Relaxed point defects in Ca4P2O9 (P21)

Each is one defect in a periodic cell, named by the atoms that it adds and removes. Nearby atoms may have rearranged, and its site needn't be the most stable one. Unless it was free, the lattice is the bulk crystal's, which may come from another functional.

Sc in place of one Ca atom (Ca31O72P16Sc, charge -2, atomic moments summing to 0.5 μB), loosely relaxed in r2SCAN:
120
Lattice="6.8549 0 9.4341 7.1427 0 -9.4276 0 11.9442 0" pbc="T T T"
Ca 6.893 3.27 -8.374
O 5.486 11.378 -7.202
O 8.257 2.126 -7.013
Ca 5.357 6.35 -7.012
O 7.687 6.616 -6.917
O 6.745 9.259 -6.646
P 8.85 5.762 -6.443
Sc 7.255 0.527 -6.296
P 4.842 2.966 -5.753
O 6.027 2.129 -5.286
O 8.584 5.104 -5.067
Ca 8.751 2.771 -4.975
O 9.583 9.668 -4.867
O 5.463 6.647 -4.817
O 8.524 0.599 -4.674
O 4.247 3.715 -4.552
Ca 5.584 8.791 -4.468
O 5.738 11.181 -4.543
Ca 10.667 5.818 -3.927
Ca 3.599 5.863 -3.909
O 7.832 8.257 -3.658
P 9.184 8.993 -3.568
Ca 7.011 5.948 -3.483
O 10.316 8.008 -3.167
O 3.282 8.085 -3.221
P 5.441 11.575 -3.094
O 4.085 0.343 -3.046
O 11.004 0.403 -3.044
O 7.295 3.578 -2.8
O 9.673 2.916 -2.683
O 2.648 2.77 -2.575
Ca 8.791 0.405 -2.44
O 6.432 0.594 -2.435
Ca 5.062 2.713 -2.407
Ca 12.098 2.747 -2.395
O 1.908 9.982 -2.435
O 9.077 10.006 -2.398
O 5.411 10.26 -2.259
O 1.96 5.23 -2.18
O 8.95 5.32 -2.169
O 12.291 10.273 -2.229
P 1.606 3.725 -1.987
P 8.606 3.809 -2.039
O 4.977 5.121 -2.038
O 12.022 5.154 -2.014
O 6.119 7.244 -1.559
O 12.837 7.395 -1.445
Ca 7.279 9.22 -1.063
P 5.364 6.068 -0.89
Ca 10.775 8.751 -0.95
Ca 3.657 8.924 -0.914
P 12.318 6.075 -0.819
O 1.498 3.484 -0.484
O 8.503 3.502 -0.542
Ca 5.317 0.053 -0.167
O 12.067 2.473 -0.223
O 7.689 11.414 -0.196
O 0.75 11.514 -0.241
O 4.993 2.24 -0.131
O 4.139 6.585 -0.114
O 3.196 11.023 -0.091
Ca 12.469 0.29 0.022
Ca 1.743 6.082 0.015
O 11.062 6.381 0.023
O 9.952 0.492 0.053
O 6.322 5.405 0.114
O 13.387 5.505 0.122
Ca 8.655 6.087 0.066
O 8.875 8.278 0.137
O 1.779 8.262 0.155
O 5.587 9.439 0.515
O 12.363 9.563 0.566
P 2.06 11.883 0.592
P 8.672 0.093 0.805
Ca 10.217 2.769 0.924
Ca 6.66 3.24 0.983
Ca 3.041 2.672 1.173
O 8.017 1.355 1.424
O 2.007 4.71 1.916
O 8.747 4.436 2.031
P 5.41 9.804 1.993
O 8.967 11.106 1.99
O 1.756 11.239 2.043
P 12.381 9.837 2.082
O 5.134 11.329 2.094
O 4.971 4.096 2.425
Ca 5.14 6.472 2.372
O 7.549 6.589 2.406
Ca 8.856 8.736 2.369
Ca 1.844 8.799 2.373
O 12.051 3.965 2.55
O 4.28 8.976 2.601
O 11.166 9.214 2.778
O 6.663 9.516 2.838
P 8.62 5.657 2.972
O 9.921 6.469 3.015
O 10.564 2.046 3.136
O 2.921 6.676 3.176
Ca 7.04 0.031 3.402
O 3.869 2.068 3.374
O 6.375 2.404 3.578
P 4.999 3.099 3.609
Ca 3.284 11.756 3.838
Ca 10.389 11.677 3.878
O 8.335 5.154 4.396
Ca 8.635 2.783 4.502
O 9.163 9.673 4.53
O 5.349 6.671 4.58
O 8.559 0.651 4.797
O 4.713 3.808 4.928
O 5.462 11.184 4.92
Ca 5.362 8.781 4.976
O 7.615 8.125 5.815
P 8.908 8.965 5.848
Ca 6.791 5.864 5.975
P 5.187 11.588 6.384
O 7.172 3.493 6.648
Ca 8.661 0.369 6.988
O 6.232 0.59 6.971
Ca 7.057 9.298 8.468

Sc in place of one Ca atom (Ca31O72P16Sc, atomic moments summing to 0.7 μB), loosely relaxed in r2SCAN:
120
Lattice="6.8549 0 9.4341 7.1427 0 -9.4276 0 11.9442 0" pbc="T T T"
Ca 6.888 3.282 -8.412
O 8.241 1.378 -7.899
O 7.657 6.524 -6.964
O 6.781 9.529 -6.663
P 8.754 5.618 -6.42
Ca 7.156 11.936 -5.997
O 6.385 2.321 -5.87
P 5.023 3.046 -5.884
Ca 8.671 2.773 -4.997
O 8.553 5.147 -4.969
O 5.447 6.64 -4.827
O 9.533 9.766 -4.825
O 8.679 0.672 -4.62
O 4.708 3.722 -4.557
Ca 5.564 8.745 -4.427
O 5.584 11.135 -4.427
Ca 3.652 5.795 -3.881
Ca 10.651 5.775 -3.888
O 7.856 8.142 -3.915
P 9.104 8.967 -3.599
Ca 6.985 5.962 -3.439
O 10.296 8.039 -3.207
O 3.291 8.064 -3.216
P 5.413 11.598 -2.966
O 4.101 0.431 -2.86
O 11.081 0.445 -2.921
O 7.338 3.554 -2.781
O 2.733 2.989 -2.687
O 9.723 2.97 -2.711
O 6.491 0.618 -2.484
Ca 8.826 0.374 -2.42
Ca 1.846 0.455 -2.39
Ca 12.128 2.749 -2.377
Ca 5.141 2.762 -2.38
O 8.875 9.901 -2.368
O 2.065 10.038 -2.357
O 12.303 10.298 -2.16
O 8.943 5.345 -2.143
O 1.931 5.358 -2.123
P 1.645 3.835 -2.015
P 8.649 3.823 -2.03
O 12.001 5.118 -2.001
O 5.048 5.188 -2.035
O 5.398 10.345 -2.049
O 12.867 7.364 -1.505
O 5.988 7.396 -1.442
Ca 3.766 8.728 -0.955
Ca 10.722 8.704 -0.986
P 5.386 6.093 -0.84
P 12.33 6.07 -0.842
Sc 7.259 9.242 -0.822
O 1.575 3.507 -0.517
O 8.592 3.512 -0.524
O 5.132 2.319 -0.15
Ca 5.271 0.127 -0.113
Ca 12.267 0.108 -0.115
O 12.138 2.304 -0.14
O 0.587 11.438 -0.072
O 7.613 11.373 -0.139
O 9.894 0.422 -0.002
O 2.891 0.454 0.03
O 4.132 6.45 -0.016
O 11.084 6.435 -0.006
O 6.415 5.444 0.09
O 13.392 5.482 0.095
Ca 1.739 6.094 0.122
Ca 8.719 6.059 0.095
O 8.778 8.267 0.098
O 1.861 8.286 0.173
O 5.459 9.433 0.541
O 12.376 9.503 0.518
P 8.646 0.049 0.819
P 1.648 0.087 0.864
Ca 3.241 2.742 0.982
Ca 10.238 2.722 0.97
Ca 6.749 3.27 1.014
O 8.059 1.334 1.452
P 5.363 9.79 2.036
P 12.324 9.814 2.023
O 1.98 11.084 2.026
O 8.977 11.071 2.001
O 8.685 4.344 2.142
O 1.705 4.35 2.12
O 5.079 11.315 2.112
O 12.048 11.339 2.146
O 4.938 4.076 2.371
O 11.915 4.056 2.371
Ca 5.15 6.446 2.406
Ca 12.145 6.422 2.404
Ca 1.85 8.719 2.428
Ca 8.826 8.716 2.389
O 7.51 6.541 2.464
O 4.262 8.952 2.687
O 11.247 8.966 2.707
O 6.643 9.522 2.837
O 2.899 6.438 2.946
O 9.893 6.446 2.918
P 8.606 5.629 3.005
O 3.746 2.083 3.236
O 10.719 2.054 3.227
Ca 7.035 11.943 3.42
O 6.273 2.33 3.537
P 4.914 3.066 3.549
Ca 10.339 11.715 3.902
Ca 3.356 11.766 3.873
Ca 8.555 2.796 4.457
O 8.407 5.188 4.468
O 5.314 6.667 4.617
O 9.225 9.697 4.561
O 8.546 0.684 4.827
O 4.631 3.74 4.882
Ca 5.3 8.775 5.024
O 5.458 11.177 4.956
O 7.611 8.275 5.911
P 8.961 9.023 5.9
Ca 6.819 5.963 6.007
P 5.239 11.596 6.42
O 7.198 3.554 6.653
O 6.324 0.563 6.985
Ca 7.101 9.241 8.438

Sc in place of one Ca atom (Ca31O72P16Sc, charge +1), relaxed in HSE06:
120
Lattice="6.8549 0 9.4341 7.1427 0 -9.4276 0 11.9442 0" pbc="T T T"
Ca 6.893 3.288 -8.516
O 8.035 1.303 -7.835
Ca 5.321 6.336 -6.989
O 7.665 6.55 -6.944
O 6.861 9.695 -6.578
P 8.747 5.615 -6.422
Sc 7.173 0.06 -6.013
P 5.064 2.968 -5.852
O 6.36 2.114 -5.794
Ca 8.648 2.792 -4.979
O 8.539 5.144 -4.974
O 8.506 0.584 -4.761
O 5.466 6.675 -4.804
O 9.483 9.676 -4.841
O 4.822 3.699 -4.549
O 5.757 11.27 -4.534
Ca 5.512 8.778 -4.399
Ca 3.668 5.779 -3.889
Ca 10.659 5.773 -3.883
O 7.782 8.266 -3.576
P 9.129 9.001 -3.526
Ca 6.98 5.958 -3.43
O 3.235 8.041 -3.244
O 10.282 8.026 -3.167
O 11.036 0.43 -3.103
P 5.456 11.613 -3.054
O 4.123 0.404 -3
O 7.333 3.54 -2.796
O 9.686 2.914 -2.736
O 2.732 2.978 -2.725
Ca 8.844 0.404 -2.38
O 6.492 0.584 -2.424
Ca 5.137 2.763 -2.371
Ca 12.129 2.764 -2.4
O 2.057 10.027 -2.361
O 9.05 10.021 -2.363
O 5.384 10.277 -2.288
O 1.939 5.338 -2.128
O 8.95 5.302 -2.139
O 12.247 10.372 -2.092
P 1.661 3.818 -2.03
P 8.638 3.79 -2.036
O 5.016 5.122 -2.008
O 12.018 5.133 -2.005
O 5.894 7.351 -1.494
O 12.855 7.377 -1.467
Ca 3.734 8.684 -0.99
Ca 7.25 9.241 -0.978
Ca 10.763 8.717 -0.923
P 5.355 6.056 -0.842
P 12.344 6.064 -0.833
O 1.616 3.474 -0.535
O 8.584 3.453 -0.546
O 12.119 2.315 -0.18
Ca 5.256 0.127 -0.104
Ca 12.29 0.137 -0.123
O 5.142 2.302 -0.145
O 0.607 11.422 -0.103
O 7.587 11.435 -0.058
O 9.889 0.432 -0.033
O 4.12 6.409 0.002
O 11.116 6.383 0.034
O 2.839 0.532 0.146
O 6.42 5.452 0.073
O 13.428 5.469 0.069
Ca 1.745 6.09 0.106
Ca 8.742 6.078 0.099
O 1.855 8.275 0.161
O 8.866 8.265 0.157
O 5.344 9.571 0.466
O 12.426 9.539 0.615
P 8.67 0.086 0.843
P 1.579 0.095 0.893
Ca 10.249 2.724 0.97
Ca 3.283 2.776 0.976
Ca 6.762 3.263 0.999
O 8.144 1.377 1.51
P 5.333 9.824 1.981
O 9.039 11.093 1.996
O 1.664 4.346 2.125
O 8.719 4.367 2.114
P 12.399 9.921 2.093
O 1.877 11.118 2.089
O 5.037 11.338 2.149
O 12.194 11.466 2.165
O 4.925 4.025 2.371
O 12.065 3.966 2.411
Ca 5.164 6.396 2.423
Ca 1.874 8.707 2.397
Ca 8.874 8.729 2.384
O 7.535 6.54 2.474
O 4.281 8.953 2.662
O 6.664 9.536 2.671
O 11.309 9.153 2.827
O 2.902 6.408 2.94
O 9.924 6.439 2.942
P 8.632 5.63 3.002
O 10.704 2.073 3.248
O 3.679 2.074 3.258
Ca 7.039 11.896 3.427
O 6.215 2.272 3.554
P 4.876 3.027 3.555
Ca 3.367 11.722 3.881
Ca 10.337 11.736 3.909
Ca 8.499 2.776 4.428
O 8.424 5.163 4.452
O 5.316 6.643 4.618
O 9.175 9.708 4.566
O 8.531 0.677 4.814
O 4.603 3.726 4.873
Ca 5.287 8.735 5.005
O 5.496 11.089 4.976
O 7.567 8.29 5.921
P 8.922 9.019 5.893
Ca 6.841 5.959 5.994
P 5.207 11.593 6.397
O 7.203 3.543 6.666
Ca 8.683 0.437 6.991
O 6.259 0.596 6.959
Ca 7.1 9.237 8.437

Sc in place of one Ca atom (Ca31O72P16Sc, atomic moments summing to 0.7 μB), relaxed in HSE06:
120
Lattice="6.8549 0 9.4341 7.1427 0 -9.4276 0 11.9442 0" pbc="T T T"
Ca 6.913 3.273 -8.412
O 8.186 1.262 -7.837
O 5.482 11.401 -7.224
Ca 5.327 6.434 -7.019
O 7.683 6.443 -7.007
O 6.78 9.301 -6.667
P 8.792 5.585 -6.429
O 6.514 2.527 -6.032
Sc 6.972 0.375 -5.855
P 5.081 3.109 -5.928
Ca 8.917 2.819 -5.023
O 8.567 5.141 -4.975
O 9.454 9.661 -4.852
O 5.47 6.656 -4.824
O 8.567 0.699 -4.688
O 4.802 3.739 -4.58
O 5.728 11.119 -4.463
Ca 5.566 8.755 -4.427
Ca 3.671 5.796 -3.894
Ca 10.657 5.782 -3.873
O 7.784 8.228 -3.577
Ca 6.971 5.906 -3.452
P 9.114 8.991 -3.534
O 3.214 8.058 -3.282
O 10.286 8.036 -3.176
O 11.045 0.454 -3.082
O 4.109 0.366 -2.988
P 5.424 11.543 -3.013
O 9.709 2.943 -2.679
O 2.729 2.969 -2.712
O 7.332 3.537 -2.719
Ca 8.832 0.429 -2.429
O 6.472 0.511 -2.394
Ca 5.145 2.725 -2.406
Ca 12.144 2.748 -2.378
O 9.021 10.014 -2.375
O 2.039 10.021 -2.346
O 5.328 10.24 -2.196
O 1.951 5.335 -2.132
O 8.943 5.33 -2.144
O 12.237 10.381 -2.083
P 1.655 3.819 -2.032
P 8.649 3.817 -2.003
O 5.009 5.108 -2.016
O 12.007 5.121 -2.017
O 5.876 7.343 -1.508
O 12.846 7.366 -1.484
Ca 3.726 8.684 -0.997
Ca 7.233 9.242 -0.963
P 5.35 6.046 -0.853
Ca 10.74 8.724 -0.937
P 12.339 6.054 -0.845
O 1.586 3.484 -0.537
O 8.623 3.525 -0.5
O 5.161 2.29 -0.17
Ca 5.245 0.107 -0.097
Ca 12.319 0.113 -0.081
O 12.167 2.3 -0.146
O 0.603 11.409 -0.114
O 9.895 0.441 -0.02
O 2.842 0.531 -0.003
O 13.426 5.453 0.044
O 4.118 6.387 0.001
O 11.112 6.385 0.017
O 7.587 11.434 -0.021
O 6.424 5.451 0.058
Ca 1.742 6.061 0.105
Ca 8.746 6.08 0.114
O 1.842 8.233 0.127
O 8.854 8.267 0.159
O 5.342 9.532 0.492
O 12.321 9.536 0.594
P 1.645 0.041 0.85
P 8.675 0.105 0.858
Ca 3.271 2.717 0.925
Ca 10.276 2.743 0.968
Ca 6.771 3.268 0.971
O 8.152 1.406 1.512
O 2.113 10.976 1.887
P 5.349 9.811 2.002
O 9.048 11.127 2.022
O 1.796 4.307 2.143
P 12.387 9.848 2.095
O 8.7 4.364 2.154
O 5.069 11.326 2.156
O 11.869 4.124 2.341
O 4.97 4.014 2.364
Ca 5.165 6.392 2.428
Ca 1.87 8.701 2.365
Ca 8.874 8.752 2.386
O 7.515 6.54 2.477
O 4.312 8.934 2.703
O 6.687 9.53 2.681
O 11.201 9.237 2.843
O 9.902 6.476 2.916
P 8.624 5.648 3.009
O 2.914 6.433 2.96
O 3.759 2 3.156
O 10.848 2.05 3.202
P 4.891 2.999 3.528
Ca 7.055 11.878 3.467
O 6.249 2.296 3.622
Ca 3.276 11.684 3.829
Ca 10.369 11.715 3.925
Ca 8.526 2.794 4.418
O 8.439 5.201 4.469
O 5.324 6.62 4.629
O 9.073 9.74 4.576
O 8.572 0.706 4.808
O 4.462 3.668 4.828
Ca 5.268 8.725 5.015
O 5.475 11.078 4.981
P 8.887 9.028 5.898
Ca 6.855 5.982 6.016
O 7.537 8.286 5.954
P 5.201 11.598 6.399
O 7.205 3.557 6.644
O 6.274 0.59 6.942
Ca 8.689 0.435 7.011
Ca 7.082 9.232 8.454

Sc in place of one Ca atom (Ca31O72P16Sc, charge -1), loosely relaxed in HSE06:
120
Lattice="6.8549 0 9.4341 7.1427 0 -9.4276 0 11.9442 0" pbc="T T T"
Ca 6.932 3.252 -8.23
O 8.204 1.178 -7.916
P 5.576 9.986 -7.328
O 5.705 11.534 -7.263
Ca 5.345 6.09 -6.956
O 7.701 6.423 -6.924
O 6.765 9.283 -6.695
P 8.902 5.64 -6.418
O 7.343 2.729 -6.057
Sc 6.993 0.891 -5.907
P 4.74 2.698 -5.814
O 8.731 5.148 -4.972
Ca 9.146 2.831 -4.902
O 9.624 9.607 -4.857
O 5.482 6.639 -4.822
O 8.56 0.649 -4.714
O 4.305 3.566 -4.578
Ca 5.656 8.799 -4.552
O 5.754 11.357 -4.57
Ca 3.647 5.786 -3.924
Ca 10.702 5.777 -3.816
O 7.851 8.21 -3.687
P 9.184 8.956 -3.557
Ca 7.032 5.904 -3.505
O 3.14 7.991 -3.269
O 11.017 0.435 -3.079
O 10.319 7.99 -3.129
P 5.445 11.588 -3.087
O 4.094 0.332 -2.954
O 7.33 3.543 -2.712
O 9.716 2.924 -2.564
O 2.646 2.812 -2.52
Ca 1.824 0.381 -2.39
Ca 8.804 0.381 -2.439
O 6.448 0.576 -2.408
Ca 5.081 2.751 -2.415
O 9.042 9.983 -2.415
O 5.437 10.208 -2.396
Ca 12.155 2.734 -2.313
O 2.039 9.985 -2.348
O 1.966 5.258 -2.118
O 8.945 5.329 -2.136
O 12.218 10.333 -2.139
P 8.628 3.821 -1.966
O 5.024 5.114 -2.046
P 1.603 3.762 -1.947
O 12.034 5.104 -1.943
O 5.917 7.339 -1.55
O 12.826 7.341 -1.357
Ca 3.699 8.687 -1.025
Ca 7.242 9.212 -1.022
P 5.35 6.065 -0.889
Ca 10.757 8.716 -0.91
P 12.32 6.018 -0.745
O 8.564 3.574 -0.462
O 1.488 3.513 -0.444
O 5.107 2.349 -0.172
O 0.644 11.339 -0.184
O 7.652 11.343 -0.188
Ca 12.352 0.138 -0.102
Ca 5.32 0.177 -0.127
O 12.197 2.303 -0.115
O 4.107 6.442 -0.07
O 2.889 0.444 -0.02
O 9.853 0.534 -0.018
O 6.386 5.479 0.072
Ca 1.745 6.025 0.118
Ca 8.703 6.081 0.123
O 11.068 6.31 0.09
O 1.826 8.213 0.121
O 8.867 8.271 0.143
O 13.38 5.432 0.186
O 5.34 9.595 0.404
O 12.268 9.651 0.611
P 8.609 0.099 0.78
P 1.673 11.901 0.799
Ca 3.219 2.684 0.946
Ca 10.268 2.776 0.936
Ca 6.739 3.302 0.984
O 7.869 1.312 1.365
P 5.366 9.84 1.923
O 2.096 10.916 1.873
O 2.032 4.487 2.037
O 8.995 11.163 1.969
O 8.659 4.492 2.069
O 5.055 11.345 2.109
O 5.024 4.06 2.436
Ca 5.185 6.426 2.436
Ca 1.859 8.677 2.359
Ca 8.898 8.791 2.365
O 11.834 3.778 2.461
O 7.543 6.665 2.503
O 4.36 8.927 2.62
O 6.715 9.582 2.579
O 11.201 9.54 2.906
P 8.609 5.702 3.015
O 9.931 6.479 2.996
O 2.95 6.598 3.006
O 10.236 2.028 3.1
O 3.842 1.994 3.151
Ca 7.031 11.937 3.427
P 4.946 3.011 3.56
O 6.305 2.326 3.666
Ca 3.267 11.668 3.791
Ca 10.309 11.719 3.901
O 8.368 5.207 4.45
Ca 8.562 2.77 4.553
O 9.023 9.678 4.569
O 5.343 6.625 4.655
O 8.504 0.629 4.872
O 4.475 3.635 4.876
Ca 5.224 8.746 4.973
O 5.455 11.104 4.951
P 8.844 8.989 5.901
O 7.472 8.285 5.999
Ca 6.861 5.977 6.051
P 5.176 11.582 6.385
O 7.173 3.54 6.684
O 6.234 0.566 6.972
Ca 7.063 9.197 8.448

Sc in place of one Ca atom (Ca31O72P16Sc, charge -2, atomic moments summing to 0.5 μB), loosely relaxed in HSE06:
120
Lattice="6.8549 0 9.4341 7.1427 0 -9.4276 0 11.9442 0" pbc="T T T"
Ca 6.891 3.255 -8.378
O 5.49 11.383 -7.203
O 8.254 2.133 -7.006
Ca 5.353 6.335 -6.993
O 5.212 3.96 -6.878
O 7.68 6.606 -6.908
O 6.75 9.272 -6.665
P 8.849 5.761 -6.448
Sc 7.258 0.543 -6.309
P 4.85 2.964 -5.755
O 6.032 2.128 -5.291
O 8.592 5.097 -5.077
Ca 8.733 2.766 -4.977
O 9.578 9.668 -4.862
O 5.465 6.655 -4.814
O 8.528 0.598 -4.695
O 4.256 3.712 -4.559
Ca 5.597 8.794 -4.482
O 5.722 11.178 -4.534
Ca 10.67 5.818 -3.921
Ca 3.612 5.866 -3.903
O 7.835 8.253 -3.671
P 9.18 8.988 -3.569
Ca 7.016 5.958 -3.488
O 10.307 8.008 -3.165
O 3.271 8.086 -3.215
P 5.433 11.567 -3.086
O 4.081 0.333 -3.028
O 11.003 0.394 -3.031
O 7.293 3.578 -2.794
O 9.668 2.92 -2.687
O 2.643 2.772 -2.566
Ca 8.783 0.387 -2.47
O 6.428 0.581 -2.434
Ca 5.056 2.713 -2.386
Ca 12.098 2.753 -2.384
O 1.889 9.977 -2.445
O 9.067 9.998 -2.403
O 5.409 10.255 -2.259
O 1.958 5.222 -2.179
O 8.945 5.315 -2.174
O 12.294 10.273 -2.225
P 1.604 3.724 -1.98
P 8.604 3.809 -2.041
O 4.981 5.127 -2.033
O 12.031 5.163 -2.007
O 6.123 7.244 -1.557
O 12.844 7.398 -1.432
Ca 7.281 9.218 -1.047
P 5.371 6.073 -0.891
Ca 10.772 8.747 -0.948
Ca 3.642 8.941 -0.899
P 12.327 6.08 -0.814
O 1.498 3.486 -0.481
O 8.511 3.506 -0.547
Ca 5.307 0.055 -0.158
O 12.074 2.454 -0.218
O 7.689 11.415 -0.19
O 0.754 11.527 -0.239
O 4.986 2.231 -0.124
O 4.148 6.581 -0.114
O 3.187 11.04 -0.088
Ca 12.479 0.296 0.026
Ca 1.745 6.09 0.008
O 11.071 6.38 0.023
O 9.945 0.497 0.051
O 6.327 5.404 0.103
O 13.389 5.501 0.121
Ca 8.663 6.095 0.06
O 8.88 8.276 0.137
O 1.783 8.261 0.162
O 5.584 9.448 0.517
O 12.36 9.586 0.559
P 2.055 11.898 0.595
P 8.668 0.103 0.802
Ca 10.224 2.763 0.918
Ca 6.648 3.236 0.969
Ca 3.031 2.67 1.183
O 8.017 1.362 1.415
O 2.005 4.722 1.904
O 8.752 4.443 2.026
P 5.413 9.81 1.992
O 8.966 11.12 1.985
O 1.765 11.247 2.039
P 12.384 9.845 2.072
O 5.139 11.331 2.093
O 4.974 4.083 2.436
Ca 5.139 6.451 2.396
O 7.547 6.581 2.411
Ca 8.856 8.748 2.363
Ca 1.844 8.802 2.369
O 4.286 8.988 2.603
O 11.179 9.21 2.764
O 6.665 9.521 2.83
P 8.625 5.657 2.966
O 9.918 6.472 3.002
O 10.576 2.049 3.132
O 2.918 6.673 3.164
Ca 7.034 0.035 3.411
O 3.871 2.06 3.375
O 6.371 2.396 3.588
P 4.998 3.086 3.614
Ca 3.276 11.754 3.836
Ca 10.38 11.684 3.876
O 8.347 5.154 4.389
Ca 8.636 2.779 4.51
O 9.167 9.668 4.533
O 5.338 6.676 4.592
O 8.56 0.651 4.791
O 4.712 3.796 4.929
O 5.455 11.178 4.926
Ca 5.365 8.781 4.965
O 7.614 8.127 5.804
P 8.903 8.961 5.846
Ca 6.799 5.871 5.961
P 5.183 11.582 6.387
O 7.172 3.49 6.661
Ca 8.652 0.352 6.969
O 6.229 0.582 6.963
Ca 7.065 9.301 8.488

Sc in place of one Ca atom (Ca31O72P16Sc, charge -3), loosely relaxed in HSE06:
120
Lattice="6.8549 0 9.4341 7.1427 0 -9.4276 0 11.9442 0" pbc="T T T"
Ca 6.958 3.143 -8.639
O 5.616 11.371 -7.246
O 8.332 2.246 -7.075
Ca 5.435 6.263 -7.013
O 7.77 6.5 -7.018
O 8.934 11.021 -6.952
O 6.666 9.114 -6.666
Sc 7.59 0.367 -6.55
P 8.956 5.797 -6.381
P 4.913 2.938 -5.833
O 6.106 2.147 -5.363
O 8.578 5.088 -5.062
Ca 8.392 2.762 -4.942
O 5.501 6.632 -4.844
O 8.538 0.619 -4.692
O 4.283 3.695 -4.657
O 9.829 9.594 -4.664
Ca 5.565 8.797 -4.488
O 5.349 11.179 -4.441
Ca 3.64 5.823 -3.955
Ca 10.672 5.673 -3.848
O 7.841 8.251 -3.766
Ca 7.032 5.996 -3.479
P 9.187 8.913 -3.476
O 3.305 8.057 -3.403
O 10.992 0.351 -3.134
O 10.222 7.862 -2.988
P 5.369 11.529 -2.959
O 9.721 3.041 -2.782
O 7.308 3.565 -2.78
O 2.684 2.914 -2.602
O 4.108 0.331 -2.501
Ca 8.78 0.315 -2.526
O 6.493 0.511 -2.532
Ca 12.149 2.697 -2.385
O 2.122 9.963 -2.436
Ca 5.088 2.698 -2.349
O 8.998 9.91 -2.309
O 2.006 5.364 -2.224
O 5.452 10.164 -2.234
O 12.23 10.304 -2.195
P 8.633 3.826 -2.058
O 5.028 5.136 -2.071
O 8.901 5.35 -2.143
P 1.701 3.866 -1.928
O 11.953 5.09 -1.94
O 6.019 7.316 -1.546
O 12.813 7.331 -1.435
Ca 3.727 8.705 -1.063
P 5.403 6.052 -0.899
Ca 10.737 8.703 -0.882
Ca 7.204 9.281 -0.893
P 12.312 6.028 -0.789
O 8.591 3.469 -0.576
O 0.598 11.247 -0.561
O 1.77 3.764 -0.408
O 12.016 2.278 -0.205
Ca 12.361 0.081 -0.148
Ca 4.846 0.164 -0.096
O 9.867 0.368 -0.11
O 5.115 2.329 -0.123
O 4.193 6.483 -0.064
O 7.519 11.447 -0.116
O 6.438 5.403 0.016
O 13.401 5.444 0.108
Ca 1.784 6.082 0.111
Ca 8.714 6.06 0.09
O 11.095 6.357 0.097
O 1.901 8.26 0.118
O 2.654 0.628 0.201
O 8.845 8.235 0.168
P 1.031 0.636 0.253
O 5.254 9.605 0.419
O 12.316 9.524 0.564
P 8.627 0.075 0.753
Ca 10.21 2.684 0.91
Ca 6.764 3.232 0.975
Ca 3.164 2.735 1.235
O 8.155 1.385 1.416
P 5.351 9.85 1.933
O 8.987 11.088 1.914
O 8.776 4.429 2.028
O 2.409 4.847 2.023
P 12.381 9.828 2.068
O 5.058 11.349 2.144
O 12.108 3.905 2.443
O 7.536 6.552 2.443
Ca 8.855 8.715 2.364
Ca 1.863 8.879 2.384
O 5.196 4.091 2.492
Ca 5.095 6.427 2.48
O 6.734 9.57 2.489
O 4.374 8.927 2.653
O 11.114 9.354 2.788
P 8.631 5.636 2.977
O 9.927 6.453 2.998
O 10.653 1.99 3.076
O 4.041 2.068 3.374
O 2.88 6.824 3.415
Ca 7.086 11.911 3.437
O 6.53 2.336 3.615
P 5.171 3.062 3.646
Ca 10.373 11.622 3.723
Ca 3.303 11.777 3.85
O 8.362 5.125 4.397
Ca 8.754 2.745 4.49
O 8.981 9.662 4.492
O 5.316 6.653 4.666
O 8.67 0.626 4.787
O 5.494 11.042 4.902
O 4.933 3.776 4.97
Ca 4.994 8.735 5.029
P 8.913 8.966 5.832
Ca 6.816 5.882 5.999
O 7.615 8.161 5.991
P 5.175 11.547 6.316
O 6.203 0.6 6.808
O 7.181 3.602 6.9
Ca 8.614 0.389 7.045
Ca 7.127 9.17 8.367
